Relaxed structures from a DFT study of a free-standing 0.98 nm diameter [110] nanowire of TiN (Fm-3m); 24 atoms per repeat

They can include metastable forms, forms that only their symmetry keeps from distorting, and reference structures, such as a clean host or a free molecule. Many lattices were held, and may come from another functional.

A wire (12 N and 12 Ti atoms), relaxed in PBEsol:
24
Lattice="2.9943 0 0 0 20.2 0 0 -10.1 17.4937" pbc="T F F"
N 0 4.126 4.722
N 1.497 6.885 4.657
Ti 0 5.887 5.456
Ti 1.497 3.446 5.755
Ti 1.497 8.328 5.777
N 0 2.499 6.943
N 1.497 5.032 6.889
N 0 7.632 6.905
Ti 1.497 6.765 8.087
Ti 1.497 1.694 8.231
Ti 0 4.251 8.182
Ti 0 9.149 8.249
N 0 0.948 9.217
N 1.497 3.293 9.349
N 0 5.911 9.356
N 1.497 8.529 9.402
Ti 0 7.504 10.482
Ti 0 2.226 10.633
Ti 1.497 4.999 10.583
N 1.497 1.806 11.84
N 0 4.174 11.796
N 1.497 6.828 11.808
Ti 1.497 3.343 12.828
Ti 0 5.947 12.777

A wire (12 N and 12 Ti atoms), relaxed in r2SCAN:
24
Lattice="2.9943 0 0 0 20.2 0 0 -10.1 17.4937" pbc="T F F"
N 1.497 6.906 4.635
N 2.994 4.118 4.695
Ti 2.994 5.905 5.384
Ti 1.497 3.433 5.728
Ti 1.497 8.381 5.775
N 0 2.472 6.924
N 1.497 5.024 6.883
N 0 7.638 6.898
Ti 1.497 6.771 8.085
Ti 1.498 1.665 8.23
Ti 0 4.246 8.178
Ti 0 9.192 8.225
N 0.001 0.922 9.22
N 1.497 3.285 9.342
N 0 5.913 9.357
N 1.497 8.553 9.4
Ti 0 7.523 10.496
Ti 1.497 4.997 10.589
Ti 0.001 2.168 10.676
N 0 4.168 11.801
N 1.497 6.833 11.832
N 1.498 1.792 11.868
Ti 0 5.935 12.824
Ti 1.497 3.359 12.879

A wire (12 N and 12 Ti atoms), relaxed in r2SCAN:
24
Lattice="2.9943 0 0 0 20.2 0 0 -10.1 17.4937" pbc="T F F"
N 1.496 6.889 4.625
N 2.994 4.114 4.693
Ti 2.994 5.887 5.394
Ti 1.497 3.429 5.729
Ti 1.497 8.364 5.728
N 0 2.471 6.924
N 1.497 5.032 6.871
N 0 7.67 6.891
Ti 1.497 6.781 8.071
Ti 1.498 1.665 8.226
Ti 0 4.242 8.174
Ti 0 9.223 8.27
N 0.001 0.918 9.218
N 1.497 3.277 9.354
N 0 5.91 9.355
N 1.497 8.551 9.414
Ti 0 7.516 10.491
Ti 1.497 4.988 10.603
Ti 0.001 2.17 10.657
N 0 4.174 11.835
N 1.497 6.846 11.826
N 1.498 1.779 11.856
Ti 0 5.992 12.842
Ti 1.498 3.311 12.879
